Relaxed surfaces of TaSiAs (P4/nmm)

Miller indices refer to the conventional cell with roughly a = 3.5 Å, c = 7.8 Å. A slab's termination, or an adsorbate's site, needn't be the most stable one. Unless it was free, the lattice is the bulk crystal's, which may come from another functional.

A (001) slab (4 As, 4 Si and 4 Ta atoms), relaxed in r2SCAN:
12
Lattice="3.5019 0 0 0 3.5019 0 0 0 28.8649" pbc="T T F"
As 2.626 2.626 7.424
Ta 0.875 0.875 8.512
Si 2.626 0.875 10.496
Si 0.875 2.626 10.496
Ta 2.626 2.626 12.509
As 0.875 0.875 13.577
As 2.626 2.626 15.288
Ta 0.875 0.875 16.356
Si 2.626 0.875 18.369
Si 0.875 2.626 18.369
Ta 2.626 2.626 20.353
As 0.875 0.875 21.441
